Relaxed point defects in Ti2SiC (P63/mmc)

Each is one defect in a periodic cell, named by the atoms that it adds and removes. Nearby atoms may have rearranged, and its site needn't be the most stable one. Unless it was free, the lattice is the bulk crystal's, which may come from another functional.

Dy in place of one Ti atom (C24DySi24Ti47), relaxed in r2SCAN:
96
Lattice="-9.1367 -5.2751 0 9.1367 -5.2751 0 0 0 12.805" pbc="T T T"
C -4.574 -7.906 0.027
C 4.574 -7.906 0.027
C -6.088 -5.277 0.021
C -3.054 -5.274 0.027
C 0 -5.271 0.021
C 3.054 -5.274 0.027
C 6.088 -5.277 0.021
C -1.52 -2.645 0.027
C 1.52 -2.645 0.027
Ti -1.509 -9.663 1.141
Ti 1.509 -9.663 1.141
Ti 0 -7.05 1.141
Ti -6.095 -7.027 1.197
Ti -3.036 -7.039 1.183
Ti 3.036 -7.039 1.183
Ti 6.095 -7.027 1.197
Ti -4.576 -4.395 1.197
Ti -1.519 -4.403 1.197
Ti 1.519 -4.403 1.197
Ti 4.576 -4.395 1.197
Ti 0 -1.748 1.183
Si -2.983 -8.803 3.201
Si 0 -8.792 3.202
Si 2.983 -8.803 3.201
Si -4.57 -6.154 3.194
Si -1.482 -6.203 3.201
Si 1.482 -6.203 3.201
Si 4.57 -6.154 3.194
Si -7.636 -6.095 3.201
Si 7.636 -6.095 3.201
Si -3.046 -3.517 3.194
Si 0 -3.518 3.194
Si 3.046 -3.517 3.194
Ti -6.102 -7.026 5.193
Ti -3.058 -7.026 5.201
Ti 3.058 -7.026 5.201
Ti 6.102 -7.026 5.193
Ti -4.58 -4.39 5.193
Ti -1.522 -4.409 5.193
Ti 1.522 -4.409 5.193
Ti 4.58 -4.39 5.193
Ti 0 -1.772 5.201
Ti -1.5 -9.658 5.274
Ti 1.5 -9.658 5.274
Ti 0 -7.06 5.274
C -4.583 -7.901 6.362
C -1.571 -7.885 6.421
C 1.571 -7.885 6.421
C 4.583 -7.901 6.362
C -6.094 -5.274 6.378
C -3.063 -5.268 6.362
C 0 -5.278 6.378
C 3.063 -5.268 6.362
C 6.094 -5.274 6.378
C -1.52 -2.656 6.362
C 1.52 -2.656 6.362
C 0 -0.055 6.421
Ti -1.565 -6.109 7.549
Ti 1.565 -6.109 7.549
Ti -6.031 -3.503 7.549
Ti -3.046 -3.517 7.536
Ti 3.046 -3.517 7.536
Ti 6.031 -3.503 7.549
Ti -1.541 -0.938 7.549
Ti 1.541 -0.938 7.549
Ti -4.587 -6.143 7.553
Ti 4.587 -6.143 7.553
Ti 0 -3.538 7.553
Dy 0 -8.792 7.983
Si -3.1 -7.002 9.59
Si 3.1 -7.002 9.59
Si 0 -6.45 9.636
Si -7.108 -4.688 9.636
Si 7.108 -4.688 9.636
Si -4.501 -4.371 9.604
Si -1.577 -4.35 9.604
Si 1.577 -4.35 9.604
Si 4.501 -4.371 9.604
Si -3.058 -1.829 9.604
Si 0 -1.821 9.59
Si 3.058 -1.829 9.604
Ti 0 -8.792 11.582
Ti -4.576 -6.15 11.646
Ti 4.576 -6.15 11.646
Ti 0 -3.526 11.646
Ti -1.548 -6.125 11.65
Ti 1.548 -6.125 11.65
Ti -6.053 -3.509 11.65
Ti -3.046 -3.517 11.661
Ti 3.046 -3.517 11.661
Ti 6.053 -3.509 11.65
Ti -1.535 -0.916 11.65
Ti 1.535 -0.916 11.65
C 0 -10.548 12.755
C -1.521 -7.914 12.755
C 1.521 -7.914 12.755

Dy in place of one Si atom (C24DySi23Ti48), relaxed in r2SCAN:
96
Lattice="-9.1367 -5.2751 0 9.1367 -5.2751 0 0 0 12.805" pbc="T T T"
C -4.56 -7.914 0.012
C 4.56 -7.914 0.012
C -3.04 -5.281 0.012
C 3.04 -5.281 0.012
C -1.52 -2.63 0.012
C 1.52 -2.63 0.012
Ti 0 -6.984 1.074
Ti -7.571 -4.421 1.074
Ti 7.571 -4.421 1.074
Ti -3.014 -7.052 1.196
Ti 3.014 -7.052 1.196
Ti -6.082 -7.037 1.171
Ti 6.082 -7.037 1.171
Ti -4.561 -4.402 1.171
Ti -1.521 -4.387 1.171
Ti 1.521 -4.387 1.171
Ti 4.561 -4.402 1.171
Ti 0 -1.721 1.196
Dy 0 -8.792 3.201
Si -4.551 -6.164 3.201
Si 4.551 -6.164 3.201
Si -7.535 -6.086 3.201
Si -1.424 -6.12 3.201
Si 1.424 -6.12 3.201
Si 7.535 -6.086 3.201
Si -6.111 -3.62 3.201
Si 6.111 -3.62 3.201
Si -3.046 -3.517 3.201
Si 0 -3.496 3.201
Si 3.046 -3.517 3.201
Ti -3.014 -7.052 5.206
Ti 3.014 -7.052 5.206
Ti -6.082 -7.037 5.232
Ti 6.082 -7.037 5.232
Ti -4.561 -4.402 5.232
Ti -1.521 -4.387 5.232
Ti 1.521 -4.387 5.232
Ti 4.561 -4.402 5.232
Ti 0 -1.721 5.206
Ti 0 -6.984 5.328
Ti -7.571 -4.421 5.328
Ti 7.571 -4.421 5.328
C -4.56 -7.914 6.39
C 4.56 -7.914 6.39
C -6.074 -5.285 6.44
C -3.04 -5.281 6.39
C 0 -5.255 6.44
C 3.04 -5.281 6.39
C 6.074 -5.285 6.44
C -1.52 -2.63 6.39
C 1.52 -2.63 6.39
C -1.529 -7.909 6.459
C 1.529 -7.909 6.459
C 0 -0.007 6.459
Ti 0 -8.792 7.626
Ti -4.554 -6.163 7.573
Ti 4.554 -6.163 7.573
Ti -1.535 -6.138 7.603
Ti 1.535 -6.138 7.603
Ti -6.071 -3.515 7.603
Ti -3.046 -3.517 7.561
Ti 0 -3.5 7.573
Ti 3.046 -3.517 7.561
Ti 6.071 -3.515 7.603
Ti -1.531 -0.898 7.603
Ti 1.531 -0.898 7.603
Si -3.065 -7.022 9.604
Si 0 -7.009 9.604
Si 3.065 -7.022 9.604
Si -7.593 -4.408 9.604
Si -4.512 -4.414 9.604
Si 4.512 -4.414 9.604
Si 7.593 -4.408 9.604
Si -1.535 -4.338 9.604
Si 1.535 -4.338 9.604
Si -3.089 -1.798 9.604
Si 0 -1.78 9.604
Si 3.089 -1.798 9.604
Ti 0 -8.792 11.581
Ti -4.554 -6.163 11.635
Ti 4.554 -6.163 11.635
Ti -1.535 -6.138 11.605
Ti 1.535 -6.138 11.605
Ti -6.071 -3.515 11.605
Ti -3.046 -3.517 11.647
Ti 0 -3.5 11.635
Ti 3.046 -3.517 11.647
Ti 6.071 -3.515 11.605
Ti -1.531 -0.898 11.605
Ti 1.531 -0.898 11.605
C -1.529 -7.909 12.749
C 1.529 -7.909 12.749
C 0 -0.007 12.749
C -6.074 -5.285 12.767
C 0 -5.255 12.767
C 6.074 -5.285 12.767

Dy in place of one C atom (C23DySi24Ti48, net moment 1 μB), relaxed in r2SCAN:
96
Lattice="-9.1367 -5.2751 0 9.1367 -5.2751 0 0 0 12.805" pbc="T T T"
C 6.025 -5.34 0.003
C -1.591 -2.673 0.046
Ti 2.92 -7.099 0.975
Ti -4.644 -4.481 0.978
Ti -3.119 -7.038 1.102
Ti -0.065 -7.049 1.054
Ti -1.603 -4.46 1.142
Ti 1.479 -4.486 1.124
Ti 3.037 -1.825 1.062
Dy -7.819 -4.54 1.159
Ti 4.493 -4.473 1.196
Ti -3.212 -1.862 1.172
Ti 7.406 -4.345 1.297
Ti -0.025 -1.976 1.267
Si -3.333 -8.523 3.178
Si 0.012 -8.515 3.241
Si 4.06 -6.358 3.163
Si 1.478 -6.335 3.155
Si -1.553 -6.173 3.172
Si -4.662 -6.018 3.154
Si 6.276 -5.589 3.192
Si -3.264 -3.756 3.163
Si -0.026 -3.723 3.187
Ti -6.029 -3.535 3.181
Si 2.921 -3.522 3.172
Si 1.792 -1.108 3.231
Si -0.491 -0.352 3.173
Ti 4.498 -4.478 5.144
Ti -3.126 -7.044 5.236
Ti -7.726 -4.485 5.221
Ti -1.609 -4.457 5.196
Ti 1.469 -4.486 5.212
Ti 7.521 -4.422 5.157
Ti -3.225 -1.872 5.176
Ti -0.027 -1.853 5.172
Ti -0.069 -7.063 5.286
Ti 2.921 -7.119 5.331
Ti -4.667 -4.467 5.324
Ti 3.02 -1.818 5.278
C -1.61 -2.691 6.306
C -1.607 -7.957 6.388
C -3.118 -5.321 6.433
C -0.073 -5.311 6.4
C 2.975 -5.338 6.411
C 6.003 -5.346 6.359
C 1.461 -2.708 6.377
C 4.517 -2.71 6.391
C -0.076 -0.064 6.384
C 1.416 -7.987 6.471
C -6.181 -5.349 6.467
C -4.659 -2.701 6.47
Ti 2.987 -3.59 7.541
Ti 6.028 -3.603 7.52
Ti -0.084 -3.55 7.526
Ti -1.608 -0.951 7.468
Ti -0.115 -8.865 7.582
Ti -4.623 -6.229 7.614
Ti -1.599 -6.197 7.568
Ti 1.44 -6.186 7.612
Ti 4.517 -6.192 7.574
Ti -6.188 -3.588 7.64
Ti -3.087 -3.552 7.581
Ti 1.43 -0.967 7.587
Si -0.133 -7.013 9.545
Si 3.029 -1.931 9.544
Si -3.035 -7.201 9.565
Si 3.032 -7.034 9.565
Si 7.525 -4.586 9.572
Si -7.827 -4.538 9.564
Si -4.562 -4.423 9.565
Si -1.507 -4.442 9.575
Si 4.518 -4.384 9.575
Si 1.414 -4.327 9.567
Si -0.179 -1.761 9.575
Si -2.994 -1.741 9.591
Ti -0.123 -8.752 11.476
Ti -4.577 -6.25 11.498
Ti 1.444 -6.142 11.501
Ti -6.182 -3.586 11.471
Ti 1.534 -1.035 11.473
Ti -1.587 -6.191 11.574
Ti 4.536 -6.183 11.577
Ti 2.998 -3.584 11.602
Ti 6.048 -3.602 11.634
Ti -3.068 -3.539 11.57
Ti -0.073 -3.532 11.627
Ti -1.574 -0.923 11.716
C 1.416 -7.917 12.583
C -6.119 -5.387 12.585
C -3.104 -5.316 12.694
C -0.067 -5.302 12.741
C 2.984 -5.331 12.718
C -4.653 -2.699 12.669
C 4.529 -2.711 12.749
C -1.587 -7.968 12.767
C 1.466 -2.69 12.777
